Relaxed structures from a DFT study of the etch step *MoCl3 + *Cl → MoCl4(g) (the Mo is an adatom, and takes Cl from the terrace) on Mo(110) with 5.4 Cl per nm² on its terrace

They can include metastable forms and reference structures, such as a clean host or a free molecule. Learned potentials proposed many of the starting structures, and made any amorphous part.

A slab (Cl9Mo65), relaxed in r2SCAN+rVV10 with the first 32 atoms held:
74
Lattice="10.8912 0 0 -3.6304 10.2683 0 0 0 22.5" pbc="T T F"
Mo 0.908 1.284 6
Mo 3.63 1.284 6
Mo 6.353 1.284 6
Mo 9.076 1.284 6
Mo 0 3.851 6
Mo 2.723 3.851 6
Mo 5.446 3.851 6
Mo 8.168 3.851 6
Mo -0.908 6.418 6
Mo 1.815 6.418 6
Mo 4.538 6.418 6
Mo 7.261 6.418 6
Mo -1.815 8.985 6
Mo 0.908 8.985 6
Mo 3.63 8.985 6
Mo 6.353 8.985 6
Mo 0 0 8.223
Mo 2.723 0 8.223
Mo 5.446 0 8.223
Mo 8.168 0 8.223
Mo -0.908 2.567 8.223
Mo 1.815 2.567 8.223
Mo 4.538 2.567 8.223
Mo 7.261 2.567 8.223
Mo -1.815 5.134 8.223
Mo 0.908 5.134 8.223
Mo 3.63 5.134 8.223
Mo 6.353 5.134 8.223
Mo -2.723 7.701 8.223
Mo 0 7.701 8.223
Mo 2.723 7.701 8.223
Mo 5.446 7.701 8.223
Mo 6.345 1.283 10.433
Mo -0.008 3.835 10.42
Mo 5.453 3.845 10.423
Mo 8.166 3.858 10.433
Mo -0.906 6.442 10.443
Mo 1.839 6.401 10.415
Mo -1.797 8.973 10.406
Mo 0.884 8.975 10.442
Mo 3.644 8.997 10.42
Mo 0.906 1.288 10.473
Mo 3.616 1.299 10.458
Mo 9.055 1.298 10.528
Mo 2.708 3.835 10.49
Mo 4.549 6.437 10.491
Mo 7.242 6.427 10.458
Mo 6.348 8.984 10.474
Mo 5.477 0.006 12.487
Mo 9.082 5.101 12.488
Mo 4.526 2.555 12.617
Mo 6.359 5.149 12.615
Mo 0.877 5.176 12.625
Mo 0.091 7.637 12.643
Mo 2.672 7.717 12.62
Mo -3.553 10.212 12.552
Mo 8.196 0.01 12.677
Mo 9.986 2.539 12.675
Mo 1.751 2.576 12.66
Mo 7.112 2.672 12.662
Mo 3.705 5.08 12.688
Mo -2.708 7.753 12.692
Mo 5.417 7.756 12.665
Mo -0.95 10.236 12.692
Cl 6.616 0.953 14.513
Cl 3.112 1.608 14.547
Cl 8.571 3.71 14.513
Mo 2.354 6.045 14.52
Cl 6.79 6.791 14.547
Cl 9.885 0.711 14.574
Cl -1.127 8.499 14.59
Cl 0.93 4.086 14.902
Cl 3.745 8.035 14.885
Cl 4.302 4.661 15.182

A slab (Cl9Mo65), relaxed in r2SCAN+rVV10 with the first 32 atoms held:
74
Lattice="10.8912 0 0 -3.6304 10.2683 0 0 0 22.5" pbc="T T F"
Mo 0.908 1.284 6
Mo 3.63 1.284 6
Mo 6.353 1.284 6
Mo 9.076 1.284 6
Mo 0 3.851 6
Mo 2.723 3.851 6
Mo 5.446 3.851 6
Mo 8.168 3.851 6
Mo -0.908 6.418 6
Mo 1.815 6.418 6
Mo 4.538 6.418 6
Mo 7.261 6.418 6
Mo -1.815 8.985 6
Mo 0.908 8.985 6
Mo 3.63 8.985 6
Mo 6.353 8.985 6
Mo 0 0 8.223
Mo 2.723 0 8.223
Mo 5.446 0 8.223
Mo 8.168 0 8.223
Mo -0.908 2.567 8.223
Mo 1.815 2.567 8.223
Mo 4.538 2.567 8.223
Mo 7.261 2.567 8.223
Mo -1.815 5.134 8.223
Mo 0.908 5.134 8.223
Mo 3.63 5.134 8.223
Mo 6.353 5.134 8.223
Mo -2.723 7.701 8.223
Mo 0 7.701 8.223
Mo 2.723 7.701 8.223
Mo 5.446 7.701 8.223
Mo 3.615 1.296 10.448
Mo 6.344 1.286 10.443
Mo -0.01 3.832 10.431
Mo 5.456 3.843 10.413
Mo 8.163 3.858 10.443
Mo -0.907 6.443 10.448
Mo 1.832 6.406 10.404
Mo 7.244 6.428 10.448
Mo -1.795 8.97 10.42
Mo 0.884 8.976 10.448
Mo 3.644 9 10.431
Mo 0.908 1.286 10.475
Mo 9.054 1.299 10.533
Mo 2.697 3.825 10.46
Mo 4.553 6.45 10.46
Mo 6.351 8.983 10.475
Mo 5.47 0.024 12.507
Mo 9.062 5.103 12.507
Mo -3.559 10.218 12.549
Mo 4.517 2.582 12.622
Mo 3.678 5.1 12.582
Mo 6.332 5.149 12.622
Mo 0.859 5.167 12.615
Mo 0.104 7.627 12.646
Mo 2.675 7.736 12.615
Mo 2.709 0.013 12.688
Mo 8.202 0.005 12.674
Mo 9.99 2.534 12.673
Mo 1.775 2.587 12.686
Mo 7.106 2.677 12.693
Mo 5.413 7.733 12.686
Mo 8.151 7.71 12.688
Cl 6.643 0.93 14.516
Cl 8.599 3.695 14.516
Cl 9.893 0.706 14.578
Cl 3.185 1.67 14.577
Mo 2.537 5.907 14.558
Cl 6.748 6.709 14.577
Cl -1.151 8.515 14.558
Cl 0.96 4.062 14.846
Cl 3.75 8.009 14.846
Cl 3.84 4.986 16.277

A slab (Cl9Mo65), relaxed in r2SCAN+rVV10 with the first 32 atoms held:
74
Lattice="10.8912 0 0 -3.6304 10.2683 0 0 0 22.5" pbc="T T F"
Mo 0.908 1.284 6
Mo 3.63 1.284 6
Mo 6.353 1.284 6
Mo 9.076 1.284 6
Mo 0 3.851 6
Mo 2.723 3.851 6
Mo 5.446 3.851 6
Mo 8.168 3.851 6
Mo -0.908 6.418 6
Mo 1.815 6.418 6
Mo 4.538 6.418 6
Mo 7.261 6.418 6
Mo -1.815 8.985 6
Mo 0.908 8.985 6
Mo 3.63 8.985 6
Mo 6.353 8.985 6
Mo 0 0 8.223
Mo 2.723 0 8.223
Mo 5.446 0 8.223
Mo 8.168 0 8.223
Mo -0.908 2.567 8.223
Mo 1.815 2.567 8.223
Mo 4.538 2.567 8.223
Mo 7.261 2.567 8.223
Mo -1.815 5.134 8.223
Mo 0.908 5.134 8.223
Mo 3.63 5.134 8.223
Mo 6.353 5.134 8.223
Mo -2.723 7.701 8.223
Mo 0 7.701 8.223
Mo 2.723 7.701 8.223
Mo 5.446 7.701 8.223
Mo 3.615 1.267 10.424
Mo 2.714 3.835 10.445
Mo 0.017 3.852 10.443
Mo 5.412 3.871 10.424
Mo -0.915 6.42 10.433
Mo 1.826 6.449 10.446
Mo 4.555 6.388 10.43
Mo 7.27 6.419 10.437
Mo 0.937 8.981 10.432
Mo 6.329 8.983 10.445
Mo 0.888 1.301 10.493
Mo 6.366 1.282 10.453
Mo 9.081 1.275 10.5
Mo 8.157 3.851 10.465
Mo -1.818 8.975 10.457
Mo 3.629 8.996 10.47
Mo 0.898 5.1 12.512
Mo 5.465 7.728 12.548
Mo -0.874 10.205 12.491
Mo 4.467 2.516 12.569
Mo 7.185 2.652 12.556
Mo -1.809 5.184 12.582
Mo -2.723 7.711 12.562
Mo 2.771 7.695 12.558
Mo 5.473 0.009 12.693
Mo 8.189 0.06 12.705
Mo 9.922 2.673 12.689
Mo 3.631 5.132 12.684
Mo 0.013 7.69 12.697
Mo -3.565 10.212 12.689
Mo 1.787 2.533 12.759
Mo 6.348 5.154 12.751
Cl 1.647 0.66 14.563
Cl 8.402 1.902 14.555
Cl 0.514 3.723 14.576
Mo 4.855 3.951 14.55
Cl -1.493 6.886 14.567
Cl 1.555 8.496 14.56
Cl 5.808 9.133 14.571
Cl 5.048 1.508 14.9
Cl 3.372 5.725 15.18
Cl 6.861 5.111 15.256

A slab (Cl5Mo64), relaxed in r2SCAN+rVV10 with the first 32 atoms held:
69
Lattice="10.8912 0 0 -3.6304 10.2683 0 0 0 22.5" pbc="T T F"
Mo 0.908 1.284 6
Mo 3.63 1.284 6
Mo 6.353 1.284 6
Mo 9.076 1.284 6
Mo 0 3.851 6
Mo 2.723 3.851 6
Mo 5.446 3.851 6
Mo 8.168 3.851 6
Mo -0.908 6.418 6
Mo 1.815 6.418 6
Mo 4.538 6.418 6
Mo 7.261 6.418 6
Mo -1.815 8.985 6
Mo 0.908 8.985 6
Mo 3.63 8.985 6
Mo 6.353 8.985 6
Mo 0 0 8.223
Mo 2.723 0 8.223
Mo 5.446 0 8.223
Mo 8.168 0 8.223
Mo -0.908 2.567 8.223
Mo 1.815 2.567 8.223
Mo 4.538 2.567 8.223
Mo 7.261 2.567 8.223
Mo -1.815 5.134 8.223
Mo 0.908 5.134 8.223
Mo 3.63 5.134 8.223
Mo 6.353 5.134 8.223
Mo -2.723 7.701 8.223
Mo 0 7.701 8.223
Mo 2.723 7.701 8.223
Mo 5.446 7.701 8.223
Mo 6.354 1.298 10.428
Mo 8.163 3.834 10.432
Mo 2.715 3.86 10.448
Mo -0.912 6.413 10.447
Mo 1.814 6.448 10.446
Mo 4.535 6.403 10.426
Mo 0.928 8.989 10.436
Mo 6.34 8.979 10.445
Mo 0.911 1.294 10.489
Mo 3.624 1.296 10.461
Mo 9.081 1.266 10.466
Mo 0.005 3.845 10.464
Mo 5.443 3.849 10.451
Mo 7.257 6.413 10.454
Mo -1.815 8.982 10.46
Mo 3.634 8.987 10.477
Mo -0.876 10.223 12.538
Mo 5.427 0.015 12.634
Mo 8.109 0.072 12.585
Mo 4.528 2.563 12.566
Mo 7.28 2.574 12.593
Mo 9.91 2.677 12.595
Mo 0.956 5.079 12.558
Mo 3.63 5.119 12.587
Mo 6.33 5.147 12.565
Mo 9.042 5.175 12.623
Mo 2.775 7.636 12.571
Mo 5.466 7.687 12.631
Mo 8.149 7.722 12.57
Mo -0.008 7.69 12.701
Mo 7.268 10.229 12.7
Mo 1.837 2.547 12.759
Cl 1.589 8.605 14.536
Cl 5.635 9.355 14.548
Cl 1.618 0.67 14.58
Cl 0.388 3.649 14.564
Cl -1.566 6.824 14.574

A slab (Cl9Mo65), relaxed in r2SCAN+rVV10 with the first 32 atoms held:
74
Lattice="10.8912 0 0 -3.6304 10.2683 0 0 0 22.5" pbc="T T F"
Mo 0.908 1.284 6
Mo 3.63 1.284 6
Mo 6.353 1.284 6
Mo 9.076 1.284 6
Mo 0 3.851 6
Mo 2.723 3.851 6
Mo 5.446 3.851 6
Mo 8.168 3.851 6
Mo -0.908 6.418 6
Mo 1.815 6.418 6
Mo 4.538 6.418 6
Mo 7.261 6.418 6
Mo -1.815 8.985 6
Mo 0.908 8.985 6
Mo 3.63 8.985 6
Mo 6.353 8.985 6
Mo 0 0 8.223
Mo 2.723 0 8.223
Mo 5.446 0 8.223
Mo 8.168 0 8.223
Mo -0.908 2.567 8.223
Mo 1.815 2.567 8.223
Mo 4.538 2.567 8.223
Mo 7.261 2.567 8.223
Mo -1.815 5.134 8.223
Mo 0.908 5.134 8.223
Mo 3.63 5.134 8.223
Mo 6.353 5.134 8.223
Mo -2.723 7.701 8.223
Mo 0 7.701 8.223
Mo 2.723 7.701 8.223
Mo 5.446 7.701 8.223
Mo 3.62 1.267 10.444
Mo 6.324 1.301 10.446
Mo 9.067 1.271 10.449
Mo 5.442 3.85 10.431
Mo 8.147 3.856 10.435
Mo -0.904 6.412 10.436
Mo 1.825 6.438 10.441
Mo 4.561 6.402 10.447
Mo 7.262 6.448 10.43
Mo 0.937 8.979 10.444
Mo 0.903 1.295 10.478
Mo 0.004 3.844 10.451
Mo 2.732 3.841 10.458
Mo -1.814 8.983 10.457
Mo 3.634 8.988 10.487
Mo 6.334 8.987 10.453
Mo 0.942 5.075 12.548
Mo -2.724 7.745 12.524
Mo -0.885 10.197 12.492
Mo 8.092 0.081 12.559
Mo 4.521 2.547 12.635
Mo 9.928 2.663 12.57
Mo -1.809 5.205 12.57
Mo 6.351 5.166 12.622
Mo 2.8 7.625 12.554
Mo 5.451 0.026 12.747
Mo 1.785 2.509 12.708
Mo 7.33 2.598 12.665
Mo 3.58 5.11 12.675
Mo 0.021 7.677 12.703
Mo 5.448 7.681 12.748
Mo 7.247 10.244 12.702
Cl 0.339 3.623 14.531
Cl -1.53 6.847 14.545
Cl 1.611 0.642 14.551
Cl 1.635 8.433 14.558
Cl 5.599 9.549 14.572
Mo 5.483 3.865 14.654
Cl 4.756 1.493 14.912
Cl 6.198 6.247 14.899
Cl 7.626 2.856 15.156
Cl 3.372 4.912 15.176

A slab (Cl9Mo65), relaxed in r2SCAN+rVV10 with the first 32 atoms held:
74
Lattice="10.8912 0 0 -3.6304 10.2683 0 0 0 22.5" pbc="T T F"
Mo 0.908 1.284 6
Mo 3.63 1.284 6
Mo 6.353 1.284 6
Mo 9.076 1.284 6
Mo 0 3.851 6
Mo 2.723 3.851 6
Mo 5.446 3.851 6
Mo 8.168 3.851 6
Mo -0.908 6.418 6
Mo 1.815 6.418 6
Mo 4.538 6.418 6
Mo 7.261 6.418 6
Mo -1.815 8.985 6
Mo 0.908 8.985 6
Mo 3.63 8.985 6
Mo 6.353 8.985 6
Mo 0 0 8.223
Mo 2.723 0 8.223
Mo 5.446 0 8.223
Mo 8.168 0 8.223
Mo -0.908 2.567 8.223
Mo 1.815 2.567 8.223
Mo 4.538 2.567 8.223
Mo 7.261 2.567 8.223
Mo -1.815 5.134 8.223
Mo 0.908 5.134 8.223
Mo 3.63 5.134 8.223
Mo 6.353 5.134 8.223
Mo -2.723 7.701 8.223
Mo 0 7.701 8.223
Mo 2.723 7.701 8.223
Mo 5.446 7.701 8.223
Mo 3.639 1.278 10.395
Mo 6.326 1.3 10.444
Mo 2.751 3.84 10.437
Mo 5.446 3.85 10.42
Mo 8.14 3.861 10.437
Mo 4.565 6.401 10.444
Mo 7.251 6.424 10.395
Mo -1.815 8.985 10.434
Mo 0.908 1.289 10.458
Mo 9.094 1.267 10.498
Mo 0 3.851 10.462
Mo -0.908 6.412 10.458
Mo 1.797 6.435 10.498
Mo 0.916 8.985 10.483
Mo 3.631 8.985 10.492
Mo 6.344 8.985 10.483
Mo -2.697 7.734 12.467
Mo -0.933 10.236 12.468
Mo 8.072 0.072 12.57
Mo 1.789 2.529 12.584
Mo 4.506 2.516 12.623
Mo 9.931 2.628 12.561
Mo 0.961 5.073 12.562
Mo -1.789 5.172 12.583
Mo 6.385 5.185 12.622
Mo 2.821 7.63 12.571
Mo 5.434 0.003 12.702
Mo 7.29 2.589 12.669
Mo 3.601 5.111 12.668
Mo 5.456 7.698 12.704
Mo -0.047 7.723 12.869
Mo -3.583 10.246 12.872
Cl -1.82 8.988 14.537
Cl 0.329 1.925 14.578
Cl -0.33 5.779 14.577
Cl 1.712 8.505 14.585
Cl 5.548 9.466 14.585
Mo 5.445 3.853 14.657
Cl 4.519 1.559 14.932
Cl 6.369 6.148 14.929
Cl 7.538 2.751 15.154
Cl 3.352 4.954 15.154

A slab (Cl9Mo65), relaxed in r2SCAN+rVV10 with the first 32 atoms held:
74
Lattice="10.8912 0 0 -3.6304 10.2683 0 0 0 22.5" pbc="T T F"
Mo 0.908 1.284 6
Mo 3.63 1.284 6
Mo 6.353 1.284 6
Mo 9.076 1.284 6
Mo 0 3.851 6
Mo 2.723 3.851 6
Mo 5.446 3.851 6
Mo 8.168 3.851 6
Mo -0.908 6.418 6
Mo 1.815 6.418 6
Mo 4.538 6.418 6
Mo 7.261 6.418 6
Mo -1.815 8.985 6
Mo 0.908 8.985 6
Mo 3.63 8.985 6
Mo 6.353 8.985 6
Mo 0 0 8.223
Mo 2.723 0 8.223
Mo 5.446 0 8.223
Mo 8.168 0 8.223
Mo -0.908 2.567 8.223
Mo 1.815 2.567 8.223
Mo 4.538 2.567 8.223
Mo 7.261 2.567 8.223
Mo -1.815 5.134 8.223
Mo 0.908 5.134 8.223
Mo 3.63 5.134 8.223
Mo 6.353 5.134 8.223
Mo -2.723 7.701 8.223
Mo 0 7.701 8.223
Mo 2.723 7.701 8.223
Mo 5.446 7.701 8.223
Mo 0.917 1.277 10.395
Mo 3.603 1.3 10.444
Mo 0.028 3.839 10.437
Mo 2.723 3.851 10.42
Mo 5.418 3.862 10.437
Mo 1.842 6.401 10.444
Mo 4.529 6.423 10.395
Mo 6.353 8.985 10.435
Mo 6.371 1.267 10.498
Mo 9.076 1.289 10.458
Mo 8.168 3.85 10.462
Mo -0.926 6.434 10.498
Mo 7.26 6.412 10.458
Mo -1.806 8.985 10.483
Mo 0.907 8.985 10.491
Mo 3.622 8.984 10.483
Mo 5.47 7.734 12.468
Mo 7.236 10.235 12.467
Mo 5.348 0.071 12.57
Mo 1.783 2.516 12.623
Mo 9.958 2.528 12.583
Mo 7.208 2.627 12.562
Mo -1.762 5.074 12.561
Mo 3.662 5.186 12.623
Mo 6.38 5.172 12.583
Mo 0.096 7.629 12.57
Mo 2.712 0.003 12.702
Mo 4.567 2.59 12.668
Mo 0.879 5.111 12.669
Mo 2.735 7.699 12.7
Mo 8.121 7.723 12.871
Mo 4.584 10.245 12.87
Cl 6.355 8.984 14.537
Cl 8.499 1.923 14.578
Cl 7.84 5.777 14.578
Cl -1.009 8.505 14.585
Cl 2.825 9.465 14.585
Mo 2.725 3.849 14.658
Cl 1.796 1.557 14.931
Cl 3.654 6.139 14.933
Cl 4.816 2.744 15.155
Cl 0.634 4.955 15.155

A slab (Cl9Mo65, net moment 0.9 μB), relaxed in r2SCAN+rVV10 with the first 32 atoms held:
74
Lattice="10.8912 0 0 -3.6304 10.2683 0 0 0 22.5" pbc="T T F"
Mo 0.908 1.284 6
Mo 3.63 1.284 6
Mo 6.353 1.284 6
Mo 9.076 1.284 6
Mo 0 3.851 6
Mo 2.723 3.851 6
Mo 5.446 3.851 6
Mo 8.168 3.851 6
Mo -0.908 6.418 6
Mo 1.815 6.418 6
Mo 4.538 6.418 6
Mo 7.261 6.418 6
Mo -1.815 8.985 6
Mo 0.908 8.985 6
Mo 3.63 8.985 6
Mo 6.353 8.985 6
Mo 0 0 8.223
Mo 2.723 0 8.223
Mo 5.446 0 8.223
Mo 8.168 0 8.223
Mo -0.908 2.567 8.223
Mo 1.815 2.567 8.223
Mo 4.538 2.567 8.223
Mo 7.261 2.567 8.223
Mo -1.815 5.134 8.223
Mo 0.908 5.134 8.223
Mo 3.63 5.134 8.223
Mo 6.353 5.134 8.223
Mo -2.723 7.701 8.223
Mo 0 7.701 8.223
Mo 2.723 7.701 8.223
Mo 5.446 7.701 8.223
Mo 0.908 1.284 10.397
Mo 3.606 1.308 10.446
Mo 0.031 3.835 10.446
Mo 2.723 3.851 10.423
Mo 5.415 3.866 10.446
Mo 1.84 6.394 10.445
Mo 4.537 6.418 10.398
Mo 6.353 8.985 10.428
Mo 6.365 1.275 10.5
Mo 9.074 1.291 10.465
Mo 8.169 3.851 10.472
Mo -0.919 6.426 10.501
Mo 7.263 6.411 10.464
Mo -1.808 8.985 10.464
Mo 0.907 8.985 10.473
Mo 3.622 8.985 10.465
Mo 5.473 7.74 12.461
Mo 7.233 10.229 12.461
Mo 5.361 0.046 12.562
Mo 1.766 2.494 12.65
Mo 9.956 2.534 12.617
Mo 7.192 2.631 12.56
Mo -1.746 5.068 12.56
Mo 3.681 5.206 12.65
Mo 6.38 5.167 12.614
Mo 0.085 7.657 12.561
Mo 2.746 7.738 12.619
Mo -0.929 10.233 12.616
Mo 4.516 2.584 12.7
Mo 0.93 5.117 12.697
Mo 8.129 7.729 12.873
Mo 4.576 10.241 12.872
Cl 6.355 8.984 14.535
Cl 8.442 1.905 14.583
Cl 7.892 5.795 14.582
Cl -1.019 8.597 14.582
Cl 2.833 9.378 14.583
Mo 2.712 3.857 14.761
Cl 1.312 1.894 15.033
Cl 4.09 5.832 15.035
Cl 4.66 2.48 15.179
Cl 0.763 5.234 15.174
